Relaxed structures: Pn-3m SiC2N4(111) on P63/mmc MoTe2(0001)

1 cell of SiC2N4(111) on 7 of MoTe2(0001), with [1-10] along [5-4-10]; the film is strained by −0.1% and −0.1% in the plane and −0.5% along its normal. The learned potential PET-MAD placed the film on the substrate, for up to three pairs of terminations. DFT then relaxed up to 6 Å on each side of the interface, with the rest of the substrate held and the rest of the film rigid, and the same atoms of each slab alone.

The strained slab of Pn-3m SiC2N4(111) alone (20 C, 40 N and 10 Si atoms), relaxed in r2SCAN+rVV10:
70
Lattice="-1.7729 9.2123 0 -7.0916 -6.1415 0 0 0 30.24" pbc="T T F"
N -4.341 5.156 7.065
C -4.896 6.203 7.199
N -3.704 -1.936 7.29
N -1.814 3.943 7.45
N -1.99 7.159 7.375
C -7.731 -2.05 7.494
N -6.508 -2.018 7.484
Si -5.121 -1.188 7.583
N -5.136 0.407 7.843
C -1.851 8.271 7.754
C -4.574 1.494 7.854
N -4.094 2.573 7.853
Si -3.396 4.117 8.02
N -7.015 -5.865 8.165
N -3.46 4.593 9.6
Si -6.995 -5.709 9.819
N -6.635 -4.117 10.347
N -1.413 0.031 10.524
N -7.605 2.487 10.554
C -6.115 -3.132 10.802
C -2.574 -0.054 10.804
C -7.008 1.477 10.811
C -3.462 4.541 10.805
N -5.583 -2.12 11.176
N -3.72 -0.095 11.179
N -6.406 0.505 11.186
Si -5.234 -0.571 11.739
N -3.459 4.551 12.008
N -5.229 -0.576 13.415
Si -3.462 4.546 13.682
N -2.302 3.465 14.242
N -4.975 4.071 14.24
N -3.109 6.092 14.244
C -5.235 -0.577 14.618
C -1.689 2.501 14.623
C -6.12 4.041 14.617
C -2.57 7.104 14.614
N -1.087 1.528 14.998
N -7.266 3.999 14.992
N -2.037 8.116 14.989
Si -7.007 -5.689 15.552
N -5.232 -0.567 15.821
N -7.002 -5.694 17.228
Si -5.235 -0.572 17.495
N -4.074 -1.653 18.054
N -6.748 -1.047 18.053
N -4.882 0.974 18.057
C -7.008 -5.695 18.431
C -3.462 -2.617 18.436
C -7.893 -1.077 18.43
C -4.343 1.985 18.427
N -3.802 3.009 18.743
N -1.954 5.044 18.758
N -4.623 5.632 18.798
Si -3.458 4.542 19.407
N -6.998 -5.734 19.636
N -3.448 4.384 21.046
Si -7.218 -5.448 21.241
N -5.337 -1.856 21.625
N -6.495 -3.975 21.739
C -5.969 -2.915 21.661
Si -5.502 -0.231 21.676
C -2.957 0.693 21.675
N -4.191 0.751 21.724
N -1.777 0.75 21.661
N -6.992 0.427 21.869
C -7.587 1.497 21.958
N -8.235 2.485 22.098
C -3.158 4.973 22.132
N -2.914 5.44 23.192
